Relaxed structures: Fm-3m Ag(100) on Ia-3d Y3Al5O12(100)

17 cells of Ag(100) on 1 of Y3Al5O12(100), with [053] along [001]; the film is strained by +0.7% and +0.7% in the plane and −1.0% along its normal. The learned potential PET-MAD placed the film on the substrate, for up to three pairs of terminations. DFT then relaxed up to 6 Å on each side of the interface, with the rest of the substrate held and the rest of the film rigid, and the same atoms of each slab alone.

The interface (Ag102Al70O168Y42), relaxed in r2SCAN+rVV10:
382
Lattice="11.9803 0 0 0 11.9803 0 0 0 46.08" pbc="T T F"
O 3.439 8.163 6.533
Y 3.051 6.218 6.814
O 6.467 0.231 7.073
O 0.71 5.678 7.12
O 5.258 6.114 7.18
Al 8.244 7.058 7.188
O 7.055 8.278 7.453
O 9.736 7.795 7.628
O 8.181 5.45 7.731
O 1.259 9.338 7.714
O 10.672 3.393 7.778
O 4.756 2.677 7.875
O 2.217 1.452 8.027
Al 3.095 9.035 8.012
Al 6.03 1.472 8.142
O 3.797 10.694 8.126
Y 6.052 10.542 8.21
Al 11.917 4.566 8.254
Al 5.759 7.373 8.289
Y 0.175 7.465 8.275
Y 5.931 4.468 8.393
Y 0.064 1.6 8.464
Al 9.175 2.773 8.535
Al 3.051 2.941 8.538
O 7.38 2.679 8.56
O 9.759 1.133 8.701
O 3.469 4.728 8.654
Al 9.351 9.175 8.704
O 8.444 10.629 8.738
O 2.385 7.197 8.751
O 1.111 3.478 9.022
O 4.723 8.543 9.026
Al 0.687 10.15 9.098
O 11.035 9.409 9.228
O 11.26 5.708 9.492
Y 3.119 0.079 9.601
O 5.476 0.472 9.555
O 6.52 6.376 9.596
O 0.582 11.776 9.571
Al 2.938 5.939 9.83
Y 8.964 5.95 9.847
Al 9.02 11.941 9.751
O 2.216 9.74 10.114
O 3.353 2.392 10.23
O 9.313 3.623 10.152
O 8.681 8.306 10.154
O 5.647 4.16 10.727
O 6.375 10.197 10.722
O 11.594 1.82 10.776
O 0.379 7.727 10.81
O 7.821 0.639 10.931
O 1.749 5.366 11.007
O 4.16 6.527 10.976
O 10.181 11.38 11.001
Y 4.468 9.026 11.238
Al 5.993 0 11.286
Al 5.955 6.003 11.331
Al 11.968 5.985 11.338
Al 7.481 8.982 11.337
Al 0 0.039 11.378
Y 1.491 2.988 11.381
Al 4.508 2.977 11.39
Y 7.472 2.958 11.4
Al 10.475 3.022 11.373
Y 10.499 8.947 11.479
Al 1.443 8.953 11.467
O 7.78 5.383 11.706
O 10.187 6.591 11.727
O 4.196 11.361 11.671
O 1.763 0.623 11.75
O 5.641 1.784 12.011
O 11.581 4.232 11.971
O 6.319 7.794 11.95
O 0.322 10.181 12.03
O 9.354 2.389 12.564
O 3.363 3.601 12.564
O 2.627 8.379 12.564
O 8.617 9.591 12.564
Al 2.995 0 12.849
Y 8.985 0 12.849
Y 2.995 5.99 12.849
Al 8.985 5.99 12.849
O 11.374 0.368 13.134
O 5.384 5.622 13.134
O 0.606 6.359 13.134
O 6.596 11.612 13.134
O 1.213 2.627 13.741
O 7.203 3.363 13.741
O 10.768 8.617 13.741
O 4.777 9.354 13.741
O 3.601 1.213 13.978
O 9.591 4.777 13.978
O 8.379 7.203 13.978
O 2.389 10.768 13.978
Al 0 1.498 14.347
Y 5.99 1.498 14.347
Al 2.995 2.995 14.347
Al 8.985 2.995 14.347
Y 0 4.493 14.347
Al 5.99 4.493 14.347
Al 0 7.488 14.347
Y 5.99 7.488 14.347
Al 2.995 8.985 14.347
Al 8.985 8.985 14.347
Y 0 10.483 14.347
Al 5.99 10.483 14.347
O 8.379 1.213 14.715
O 2.389 4.777 14.715
O 3.601 7.203 14.715
O 9.591 10.768 14.715
O 10.768 2.627 14.952
O 4.777 3.363 14.952
O 1.213 8.617 14.952
O 7.203 9.354 14.952
O 0.606 0.368 15.559
O 6.596 5.622 15.559
O 11.374 6.359 15.559
O 5.384 11.612 15.559
Y 2.995 0 15.844
Al 8.985 0 15.844
Al 2.995 5.99 15.844
Y 8.985 5.99 15.844
O 2.627 2.389 16.129
O 8.617 3.601 16.129
O 9.354 8.379 16.129
O 3.363 9.591 16.129
O 6.359 1.782 16.736
O 0.368 4.208 16.736
O 5.622 7.772 16.736
O 11.612 10.198 16.736
O 10.198 0.606 16.973
O 4.208 5.384 16.973
O 1.782 6.596 16.973
O 7.772 11.374 16.973
Al 0 0 17.341
Al 5.99 0 17.341
Al 1.498 2.995 17.341
Y 4.493 2.995 17.341
Al 7.488 2.995 17.341
Y 10.483 2.995 17.341
Al 0 5.99 17.341
Al 5.99 5.99 17.341
Y 1.498 8.985 17.341
Al 4.493 8.985 17.341
Y 7.488 8.985 17.341
Al 10.483 8.985 17.341
O 4.208 0.606 17.71
O 10.198 5.384 17.71
O 7.772 6.596 17.71
O 1.782 11.374 17.71
O 0.368 1.782 17.947
O 6.359 4.208 17.947
O 11.612 7.772 17.947
O 5.622 10.198 17.947
O 8.617 2.389 18.554
O 2.627 3.601 18.554
O 3.363 8.379 18.554
O 9.354 9.591 18.554
Al 2.995 0 18.839
Y 8.985 0 18.839
Y 2.995 5.99 18.839
Al 8.985 5.99 18.839
O 6.596 0.368 19.124
O 0.606 5.622 19.124
O 5.384 6.359 19.124
O 11.374 11.612 19.124
O 4.777 2.627 19.731
O 10.768 3.363 19.731
O 7.203 8.617 19.731
O 1.213 9.354 19.731
O 2.389 1.213 19.968
O 8.379 4.777 19.968
O 9.591 7.203 19.968
O 3.601 10.768 19.968
Y 0 1.498 20.337
Al 5.99 1.498 20.337
Al 2.995 2.995 20.337
Al 8.985 2.995 20.337
Al 0 4.493 20.337
Y 5.99 4.493 20.337
Y 0 7.488 20.337
Al 5.99 7.488 20.337
Al 2.995 8.985 20.337
Al 8.985 8.985 20.337
Al 0 10.483 20.337
Y 5.99 10.483 20.337
O 9.591 1.213 20.705
O 3.601 4.777 20.705
O 2.389 7.203 20.705
O 8.379 10.768 20.705
O 7.203 2.627 20.942
O 1.213 3.363 20.942
O 4.777 8.617 20.942
O 10.768 9.354 20.942
O 5.384 0.368 21.549
O 11.374 5.622 21.549
O 6.596 6.359 21.549
O 0.606 11.612 21.549
Y 2.995 0 21.834
Al 8.985 0 21.834
Al 2.995 5.99 21.834
Y 8.985 5.99 21.834
O 3.363 2.389 22.119
O 9.354 3.601 22.119
O 8.617 8.379 22.119
O 2.627 9.591 22.119
O 11.64 1.767 22.729
O 5.622 4.203 22.68
O 0.357 7.769 22.706
O 6.347 10.19 22.707
O 7.766 0.603 22.946
O 1.789 5.372 22.984
O 4.198 6.6 22.977
O 10.216 11.402 22.979
Y 1.511 2.985 23.324
Al 4.497 3.011 23.296
Y 7.477 2.982 23.273
Al 10.508 2.984 23.286
Al 0.038 5.987 23.332
Al 5.952 5.987 23.315
Al 1.488 8.971 23.3
Y 4.481 8.986 23.31
Al 7.487 8.994 23.335
Y 10.474 8.968 23.338
Al 0.033 11.974 23.35
Al 5.97 11.972 23.314
O 7.756 5.353 23.649
O 1.791 0.58 23.746
O 10.218 6.563 23.684
O 4.183 11.401 23.723
O 5.621 1.804 23.911
O 6.335 7.793 23.938
O 0.359 10.177 23.934
O 11.621 4.179 23.96
O 9.366 2.322 24.44
O 3.367 3.605 24.497
O 2.612 8.343 24.491
O 8.646 9.629 24.51
Al 8.974 5.941 24.759
Y 8.997 11.952 24.831
O 6.583 11.645 25.045
Al 2.992 11.968 24.967
O 5.389 5.595 25.085
Y 3.003 5.979 25.063
O 0.598 6.364 25.123
O 11.389 0.304 25.246
O 7.213 3.366 25.706
O 1.229 2.453 25.814
O 8.419 7.216 25.788
O 10.784 8.662 25.809
O 4.701 9.556 25.797
O 9.49 4.722 25.938
O 3.662 1.252 26.012
O 2.307 10.688 25.973
Al 9.034 2.936 26.099
Y 5.899 1.558 26.211
Al 3.043 3.003 26.19
Al 2.963 8.949 26.178
Y 0.044 4.451 26.278
Al 6.028 4.531 26.336
Y 5.958 7.495 26.251
Y 0.131 10.405 26.273
Al 6.074 10.515 26.293
Al 11.973 7.45 26.384
Al 8.909 8.993 26.361
Al 11.922 1.462 26.491
O 8.334 1.338 26.665
O 2.25 4.58 26.707
O 3.76 7.365 26.676
O 7.136 9.249 26.74
O 9.302 10.802 26.786
O 10.701 2.67 26.856
O 4.776 3.419 26.901
O 1.264 8.544 26.945
O 6.746 5.675 27.462
O 11.298 6.24 27.47
Y 9.014 6.161 27.635
O 6.421 11.723 27.597
Al 8.255 11.91 27.724
O 9.121 8.226 28.049
Ag 0.474 0.044 28.986
Ag 3.256 0.622 29.344
Ag 2.453 3.446 29.319
Ag 11.67 2.657 29.404
Ag 5.294 4.09 29.376
Ag 1.911 6.253 29.369
Ag 4.635 6.995 29.36
Ag 1.273 9.163 29.351
Ag 4.037 9.803 29.486
Ag 6.064 1.343 29.605
Ag 8.891 1.89 29.593
Ag 7.403 7.76 29.624
Ag 10.554 8.431 29.642
Ag 11.158 5.418 29.673
Ag 6.815 10.457 29.67
Ag 9.772 11.17 29.651
Ag 8.112 4.549 29.805
Ag 1.51 1.623 31.403
Ag 4.229 2.389 31.433
Ag 3.62 5.194 31.417
Ag 2.922 8.003 31.445
Ag 2.232 10.848 31.416
Ag 0.898 4.404 31.518
Ag 6.364 5.891 31.488
Ag 9.27 6.544 31.49
Ag 0.206 7.275 31.524
Ag 11.528 10.114 31.544
Ag 4.988 11.555 31.54
Ag 7.882 0.199 31.599
Ag 10.765 0.926 31.582
Ag 10.042 3.681 31.562
Ag 5.694 8.694 31.555
Ag 8.628 9.388 31.603
Ag 7.036 2.959 31.654
Ag 8.204 4.798 33.548
Ag 3.262 0.599 33.551
Ag 6.062 1.254 33.605
Ag 8.928 1.977 33.585
Ag 11.782 2.689 33.589
Ag 2.593 3.395 33.564
Ag 5.356 4.124 33.564
Ag 11.054 5.506 33.554
Ag 1.896 6.205 33.559
Ag 4.667 6.933 33.568
Ag 7.517 7.599 33.56
Ag 10.367 8.297 33.557
Ag 1.213 9.025 33.584
Ag 3.971 9.75 33.561
Ag 6.798 10.427 33.575
Ag 9.671 11.129 33.593
Ag 0.517 11.847 33.562
Ag 7.872 0.218 35.61
Ag 10.691 0.923 35.61
Ag 1.529 1.628 35.61
Ag 4.348 2.333 35.61
Ag 7.167 3.037 35.61
Ag 9.986 3.742 35.61
Ag 0.824 4.447 35.61
Ag 3.643 5.152 35.61
Ag 6.462 5.856 35.61
Ag 9.281 6.561 35.61
Ag 0.12 7.266 35.61
Ag 2.938 7.97 35.61
Ag 5.757 8.675 35.61
Ag 8.576 9.38 35.61
Ag 11.395 10.085 35.61
Ag 2.234 10.789 35.61
Ag 5.053 11.494 35.61
Ag 3.288 0.569 37.641
Ag 6.106 1.273 37.641
Ag 8.925 1.978 37.641
Ag 11.744 2.683 37.641
Ag 2.583 3.388 37.641
Ag 5.402 4.092 37.641
Ag 8.22 4.797 37.641
Ag 11.039 5.502 37.641
Ag 1.878 6.206 37.641
Ag 4.697 6.911 37.641
Ag 7.516 7.616 37.641
Ag 10.335 8.32 37.641
Ag 1.173 9.025 37.641
Ag 3.992 9.73 37.641
Ag 6.811 10.435 37.641
Ag 9.63 11.139 37.641
Ag 0.469 11.844 37.641
Ag 7.867 0.218 39.628
Ag 10.686 0.923 39.628
Ag 1.524 1.628 39.628
Ag 4.343 2.332 39.628
Ag 7.162 3.037 39.628
Ag 9.981 3.742 39.628
Ag 0.82 4.446 39.628
Ag 3.639 5.151 39.628
Ag 6.457 5.856 39.628
Ag 9.276 6.561 39.628
Ag 0.115 7.265 39.628
Ag 2.934 7.97 39.628
Ag 5.753 8.675 39.628
Ag 8.572 9.379 39.628
Ag 11.39 10.084 39.628
Ag 2.229 10.789 39.628
Ag 5.048 11.494 39.628

The strained slab of Fm-3m Ag(100) alone (Ag102), relaxed in r2SCAN+rVV10:
102
Lattice="11.9803 0 0 0 11.9803 0 0 0 24" pbc="T T F"
Ag 3.295 0.551 6.925
Ag 6.114 1.255 6.925
Ag 8.933 1.96 6.925
Ag 11.752 2.665 6.925
Ag 2.59 3.369 6.926
Ag 5.409 4.074 6.925
Ag 8.229 4.778 6.925
Ag 11.048 5.483 6.926
Ag 1.886 6.188 6.926
Ag 4.705 6.894 6.925
Ag 7.524 7.598 6.925
Ag 10.343 8.303 6.925
Ag 1.182 9.007 6.925
Ag 4.001 9.713 6.925
Ag 6.82 10.417 6.925
Ag 9.638 11.121 6.925
Ag 0.477 11.826 6.925
Ag 7.878 0.198 8.925
Ag 10.696 0.902 8.925
Ag 1.535 1.606 8.926
Ag 4.353 2.312 8.925
Ag 7.172 3.016 8.926
Ag 9.991 3.72 8.926
Ag 0.83 4.426 8.926
Ag 3.649 5.131 8.925
Ag 6.468 5.835 8.925
Ag 9.287 6.539 8.925
Ag 0.125 7.245 8.925
Ag 2.944 7.949 8.925
Ag 5.763 8.655 8.925
Ag 8.583 9.358 8.926
Ag 11.401 10.063 8.925
Ag 2.24 10.768 8.925
Ag 5.058 11.474 8.925
Ag 3.297 0.549 10.971
Ag 6.116 1.254 10.971
Ag 8.935 1.959 10.971
Ag 11.754 2.663 10.971
Ag 2.593 3.368 10.971
Ag 5.412 4.073 10.971
Ag 8.23 4.778 10.971
Ag 11.05 5.482 10.971
Ag 1.888 6.187 10.971
Ag 4.707 6.892 10.971
Ag 7.526 7.596 10.971
Ag 10.345 8.301 10.971
Ag 1.183 9.006 10.971
Ag 4.002 9.711 10.972
Ag 6.821 10.415 10.971
Ag 9.64 11.12 10.971
Ag 0.478 11.824 10.971
Ag 7.88 0.197 13.011
Ag 10.698 0.902 13.011
Ag 1.537 1.606 13.011
Ag 4.356 2.311 13.011
Ag 7.175 3.016 13.011
Ag 9.994 3.72 13.011
Ag 0.832 4.425 13.011
Ag 3.651 5.13 13.011
Ag 6.47 5.835 13.011
Ag 9.289 6.539 13.011
Ag 0.128 7.244 13.011
Ag 2.946 7.949 13.011
Ag 5.765 8.653 13.011
Ag 8.584 9.358 13.011
Ag 11.403 10.063 13.011
Ag 2.242 10.768 13.011
Ag 5.061 11.472 13.011
Ag 3.295 0.547 15.042
Ag 6.114 1.252 15.042
Ag 8.933 1.956 15.042
Ag 11.752 2.661 15.042
Ag 2.591 3.366 15.042
Ag 5.41 4.071 15.042
Ag 8.228 4.775 15.042
Ag 11.047 5.48 15.042
Ag 1.886 6.185 15.042
Ag 4.705 6.889 15.042
Ag 7.524 7.594 15.042
Ag 10.343 8.299 15.042
Ag 1.181 9.004 15.042
Ag 4 9.708 15.042
Ag 6.819 10.413 15.042
Ag 9.638 11.118 15.042
Ag 0.476 11.823 15.042
Ag 7.875 0.196 17.029
Ag 10.694 0.901 17.029
Ag 1.532 1.606 17.029
Ag 4.351 2.311 17.029
Ag 7.17 3.015 17.029
Ag 9.989 3.72 17.029
Ag 0.828 4.425 17.029
Ag 3.646 5.13 17.029
Ag 6.465 5.834 17.029
Ag 9.284 6.539 17.029
Ag 0.123 7.244 17.029
Ag 2.942 7.948 17.029
Ag 5.761 8.653 17.029
Ag 8.579 9.358 17.029
Ag 11.398 10.063 17.029
Ag 2.237 10.767 17.029
Ag 5.056 11.472 17.029
